Relaxed structures: P63/mmc Mg(0001) on P6/mmm TaB2(10-11)

14 cells of Mg(0001) on 9 of TaB2(10-11), with [1-210] along [1-10-1]; the film is strained by +0.0% and −1.4% in the plane and +0.5% along its normal. The learned potential PET-MAD placed the film on the substrate, for up to three pairs of terminations. DFT then relaxed up to 6 Å on each side of the interface, with the rest of the substrate held and the rest of the film rigid, and the same atoms of each slab alone.

The interface (B108Mg70Ta54), relaxed in r2SCAN+rVV10:
232
Lattice="-4.623 -4.2523 0 13.8689 -12.757 0 0 0 38.4" pbc="T T F"
B 9.248 -15.171 7.474
B 4.625 -10.919 7.474
B 7.707 -10.919 7.474
B 10.789 -10.919 7.474
B 0.002 -6.666 7.474
B 3.084 -6.666 7.474
B 6.166 -6.666 7.474
B -1.539 -2.414 7.474
B 1.543 -2.414 7.474
B 7.706 -14.518 7.749
B 10.788 -14.518 7.749
B 3.083 -10.266 7.749
B 6.165 -10.266 7.749
B 9.247 -10.266 7.749
B -1.54 -6.013 7.749
B 1.542 -6.013 7.749
B 4.624 -6.013 7.749
B 0.001 -1.761 7.749
Ta 6.165 -12.699 7.88
Ta 9.247 -12.699 7.88
Ta 12.329 -12.699 7.88
Ta 1.542 -8.447 7.88
Ta 4.624 -8.447 7.88
Ta 7.706 -8.447 7.88
Ta -3.081 -4.194 7.88
Ta 0.001 -4.194 7.88
Ta 3.083 -4.194 7.88
B 7.706 -13.423 9.515
B 10.788 -13.423 9.515
B 3.083 -9.17 9.515
B 6.165 -9.17 9.515
B 9.247 -9.17 9.515
B -1.54 -4.918 9.515
B 1.542 -4.918 9.515
B 4.624 -4.918 9.515
B 0.001 -0.666 9.515
Ta 9.247 -15.238 9.871
Ta 4.625 -10.986 9.871
Ta 7.706 -10.986 9.871
Ta 10.788 -10.986 9.871
Ta 0.002 -6.734 9.871
Ta 3.083 -6.734 9.871
Ta 6.165 -6.734 9.871
Ta -1.54 -2.481 9.871
Ta 1.542 -2.481 9.871
B 6.164 -12.832 10.194
B 9.246 -12.832 10.194
B 12.328 -12.832 10.194
B 1.541 -8.58 10.194
B 4.623 -8.58 10.194
B 7.705 -8.58 10.194
B -3.082 -4.327 10.194
B 0 -4.327 10.194
B 3.082 -4.327 10.194
B 6.164 -11.684 11.585
B 9.246 -11.684 11.585
B 12.328 -11.684 11.585
B 1.541 -7.432 11.585
B 4.623 -7.432 11.585
B 7.705 -7.432 11.585
B -3.082 -3.18 11.585
B 0 -3.18 11.585
B 3.082 -3.18 11.585
Ta 7.705 -13.528 11.927
Ta 10.787 -13.528 11.927
Ta 3.082 -9.275 11.927
Ta 6.164 -9.275 11.927
Ta 9.246 -9.275 11.927
Ta -1.541 -5.023 11.927
Ta 1.541 -5.023 11.927
Ta 4.623 -5.023 11.927
Ta 0 -0.771 11.927
B 9.246 -15.377 12.276
B 4.623 -11.125 12.276
B 7.705 -11.125 12.276
B 10.787 -11.125 12.276
B 0 -6.873 12.276
B 3.082 -6.873 12.276
B 6.164 -6.873 12.276
B -1.541 -2.62 12.276
B 1.541 -2.62 12.276
B 9.246 -14.261 13.661
B 4.623 -10.008 13.661
B 7.705 -10.008 13.661
B 10.787 -10.008 13.661
B 0 -5.756 13.661
B 3.082 -5.756 13.661
B 6.164 -5.756 13.661
B -1.541 -1.504 13.661
B 1.541 -1.504 13.661
Ta 6.167 -11.849 13.999
Ta 9.246 -11.849 14.002
Ta 12.326 -11.849 13.998
Ta 1.54 -7.595 13.999
Ta 4.623 -7.596 13.996
Ta 7.708 -7.596 13.996
Ta -3.081 -3.344 13.995
Ta 0.004 -3.345 13.996
Ta 3.084 -3.343 14.002
B 7.706 -13.692 14.359
B 10.786 -13.692 14.353
B 3.081 -9.436 14.35
B 6.165 -9.437 14.353
B 9.248 -9.438 14.358
B -1.539 -5.187 14.357
B 1.542 -5.187 14.359
B 4.622 -5.185 14.355
B 0.001 -0.935 14.352
B 9.244 -16.799 15.748
B 4.626 -12.54 15.758
B 7.704 -12.545 15.76
B 10.782 -12.549 15.752
B -0.002 -8.291 15.758
B 3.081 -8.29 15.75
B 6.167 -8.287 15.75
B -1.539 -4.038 15.755
B 1.542 -4.037 15.76
Ta 9.243 -14.4 16.079
Ta 4.629 -10.133 16.063
Ta 7.71 -10.135 16.078
Ta 10.787 -10.142 16.089
Ta 0.002 -5.884 16.09
Ta 3.082 -5.888 16.083
Ta 6.165 -5.887 16.067
Ta -1.54 -1.64 16.063
Ta 1.544 -1.634 16.075
B 6.17 -11.966 16.438
B 9.243 -11.965 16.434
B 12.323 -11.968 16.426
B 1.539 -7.707 16.431
B 4.624 -7.709 16.427
B 7.714 -7.712 16.431
B -3.082 -3.466 16.43
B 0.006 -3.465 16.437
B 3.086 -3.458 16.438
B 7.696 -15.104 17.938
B 6.16 -10.825 17.933
B 9.241 -10.826 17.916
B -1.544 -6.571 17.945
B 1.537 -6.577 17.948
B 10.775 -15.116 17.983
B 3.076 -10.845 17.985
B 4.616 -6.599 17.983
B -0.008 -2.341 17.982
Ta 9.229 -16.929 18.076
Ta 4.646 -12.651 18.109
Ta 7.716 -12.664 18.103
Ta 10.769 -12.677 18.076
Ta -0.002 -8.409 18.092
Ta 3.067 -8.413 18.075
Ta 6.169 -8.402 18.083
Ta -1.532 -4.158 18.096
Ta 1.563 -4.15 18.104
B 4.607 -10.223 18.424
B 6.153 -5.996 18.437
B -1.562 -1.748 18.43
B 9.236 -14.53 18.494
B 10.787 -10.263 18.536
B 7.694 -10.226 18.497
B -0.001 -5.988 18.547
B 3.083 -6.008 18.522
B 1.522 -1.727 18.472
Mg 9.016 -11.03 20.336
Mg 12.233 -11.546 20.394
Mg 5.745 -10.537 20.414
Mg 1.44 -7.081 20.405
Mg -1.847 -6.52 20.427
Mg 2.342 -9.878 20.628
Mg 4.644 -7.77 20.554
Mg -3.053 -3.679 20.591
Mg -0.672 -1.569 20.591
Mg 9.749 -13.675 20.715
Mg 6.462 -13.2 20.749
Mg 7.854 -8.419 20.696
Mg 3.58 -4.989 20.744
Mg 0.2 -4.359 20.712
Mg 10.345 -11.57 23.098
Mg 7.275 -10.707 23.084
Mg 4.209 -9.81 23.133
Mg 11.054 -14.62 23.198
Mg 8.016 -13.725 23.25
Mg 13.363 -12.468 23.165
Mg 1.179 -8.88 23.225
Mg 6.488 -7.647 23.22
Mg 3.512 -6.794 23.203
Mg 0.641 -5.875 23.224
Mg -2.212 -4.918 23.205
Mg 4.923 -12.806 23.276
Mg 2.906 -3.693 23.305
Mg 0.072 -2.766 23.278
Mg 9.129 -15.05 25.816
Mg 6.157 -14.139 25.816
Mg 11.44 -12.924 25.816
Mg 8.469 -12.013 25.816
Mg 5.497 -11.102 25.816
Mg 2.525 -10.191 25.816
Mg 7.808 -8.976 25.816
Mg 4.836 -8.065 25.816
Mg 1.864 -7.153 25.816
Mg -1.108 -6.242 25.816
Mg 4.176 -5.027 25.816
Mg 1.204 -4.116 25.816
Mg -1.768 -3.205 25.816
Mg 0.543 -1.079 25.816
Mg 10.881 -14.633 28.42
Mg 7.909 -13.722 28.42
Mg 4.937 -12.81 28.42
Mg 13.192 -12.507 28.42
Mg 10.22 -11.596 28.42
Mg 7.248 -10.684 28.42
Mg 4.276 -9.773 28.42
Mg 1.304 -8.862 28.42
Mg 6.588 -7.647 28.42
Mg 3.616 -6.736 28.42
Mg 0.644 -5.824 28.42
Mg -2.328 -4.913 28.42
Mg 2.956 -3.698 28.42
Mg -0.016 -2.787 28.42
Mg 9.129 -15.051 31.046
Mg 6.157 -14.14 31.046
Mg 11.44 -12.925 31.046
Mg 8.469 -12.014 31.046
Mg 5.497 -11.103 31.046
Mg 2.525 -10.192 31.046
Mg 7.808 -8.977 31.046
Mg 4.836 -8.065 31.046
Mg 1.864 -7.154 31.046
Mg -1.108 -6.243 31.046
Mg 4.176 -5.028 31.046
Mg 1.204 -4.117 31.046
Mg -1.768 -3.206 31.046
Mg 0.543 -1.079 31.046

The strained slab of P63/mmc Mg(0001) alone (Mg70), relaxed in r2SCAN+rVV10:
70
Lattice="-4.623 -4.2523 0 13.8689 -12.757 0 0 0 24" pbc="T T F"
Mg 9.136 -15.054 6.777
Mg 6.166 -14.143 6.772
Mg 11.448 -12.927 6.774
Mg 8.475 -12.018 6.776
Mg 5.504 -11.105 6.775
Mg 2.531 -10.196 6.776
Mg 7.816 -8.98 6.777
Mg 4.843 -8.071 6.775
Mg 1.87 -7.158 6.776
Mg -1.101 -6.247 6.775
Mg 4.182 -5.031 6.777
Mg 1.212 -4.119 6.775
Mg -1.761 -3.209 6.776
Mg 0.551 -1.082 6.775
Mg 10.881 -14.628 9.399
Mg 7.91 -13.72 9.402
Mg 4.937 -12.81 9.399
Mg 13.193 -12.505 9.4
Mg 10.221 -11.593 9.397
Mg 7.247 -10.684 9.399
Mg 4.275 -9.773 9.399
Mg 1.304 -8.86 9.4
Mg 6.587 -7.648 9.403
Mg 3.617 -6.736 9.398
Mg 0.646 -5.822 9.398
Mg -2.326 -4.911 9.399
Mg 2.956 -3.695 9.4
Mg -0.015 -2.785 9.399
Mg 9.133 -15.056 11.998
Mg 6.161 -14.144 11.998
Mg 11.445 -12.93 11.998
Mg 8.473 -12.018 11.998
Mg 5.501 -11.107 11.998
Mg 2.529 -10.196 11.998
Mg 7.812 -8.981 11.998
Mg 4.84 -8.07 11.998
Mg 1.869 -7.158 11.998
Mg -1.103 -6.247 11.998
Mg 4.18 -5.032 11.998
Mg 1.208 -4.121 11.998
Mg -1.764 -3.21 11.998
Mg 0.548 -1.084 11.998
Mg 10.885 -14.638 14.602
Mg 7.913 -13.727 14.602
Mg 4.941 -12.816 14.602
Mg 13.196 -12.512 14.602
Mg 10.224 -11.601 14.602
Mg 7.253 -10.69 14.602
Mg 4.281 -9.778 14.602
Mg 1.309 -8.867 14.602
Mg 6.592 -7.652 14.602
Mg 3.62 -6.741 14.602
Mg 0.648 -5.83 14.602
Mg -2.324 -4.918 14.602
Mg 2.96 -3.704 14.602
Mg -0.012 -2.792 14.602
Mg 9.133 -15.057 17.228
Mg 6.161 -14.145 17.228
Mg 11.445 -12.93 17.228
Mg 8.473 -12.019 17.228
Mg 5.501 -11.108 17.228
Mg 2.529 -10.197 17.228
Mg 7.812 -8.982 17.228
Mg 4.84 -8.071 17.228
Mg 1.868 -7.159 17.228
Mg -1.103 -6.248 17.228
Mg 4.18 -5.033 17.228
Mg 1.208 -4.122 17.228
Mg -1.764 -3.211 17.228
Mg 0.548 -1.085 17.228
